Relaxed surfaces of HfNF (Fmmm)

Miller indices refer to the conventional cell with roughly a = 5.5 Å, b = 5.5 Å, c = 10.5 Å. A slab's termination, or an adsorbate's site, needn't be the most stable one. Unless it was free, the lattice is the bulk crystal's, which may come from another functional.

A (001) slab (6 F, 6 Hf and 6 N atoms), relaxed in r2SCAN+rVV10:
18
Lattice="3.8794 0 0 -0.0478 3.8791 0 0 0 30.8251" pbc="T T F"
F 3.83 3.878 7.413
Hf 0.002 0.002 9.307
N 1.942 0.002 10.138
N -0.022 1.942 10.138
Hf 1.918 1.942 11
F 1.077 1.091 12.774
F 2.756 2.79 12.776
Hf 1.915 1.939 14.55
N 1.939 0 15.413
N -0.024 1.939 15.413
Hf 0.001 0.001 16.275
F 2.991 3.028 18.05
F 0.838 0.849 18.051
Hf 3.829 3.877 19.825
N 3.853 1.937 20.687
N 1.89 3.877 20.687
Hf 1.914 1.938 21.518
F 1.917 1.941 23.412

A (001) slab (8 F, 8 Hf and 8 N atoms), relaxed in r2SCAN+rVV10 with the first 10 atoms held:
24
Lattice="3.8794 0 0 -0.0478 3.8791 0 0 0 36.1001" pbc="T T F"
Hf 1.916 1.94 14.55
N 1.94 0 15.413
N -0.024 1.94 15.413
Hf 0 0 16.275
F 0.839 0.85 18.05
F 2.992 3.029 18.05
Hf 0 0 19.825
N 1.94 0 20.688
N -0.024 1.94 20.688
Hf 1.916 1.94 21.55
F 3.83 3.878 7.413
Hf 0.002 0.002 9.307
N 1.942 0.002 10.138
N -0.022 1.942 10.138
Hf 1.918 1.942 11
F 1.077 1.091 12.774
F 2.756 2.79 12.776
F 1.075 1.089 23.325
F 2.754 2.788 23.326
Hf 1.913 1.937 25.1
N 3.853 1.937 25.962
N 1.89 3.877 25.962
Hf 3.83 3.877 26.793
F 0.001 0.001 28.687
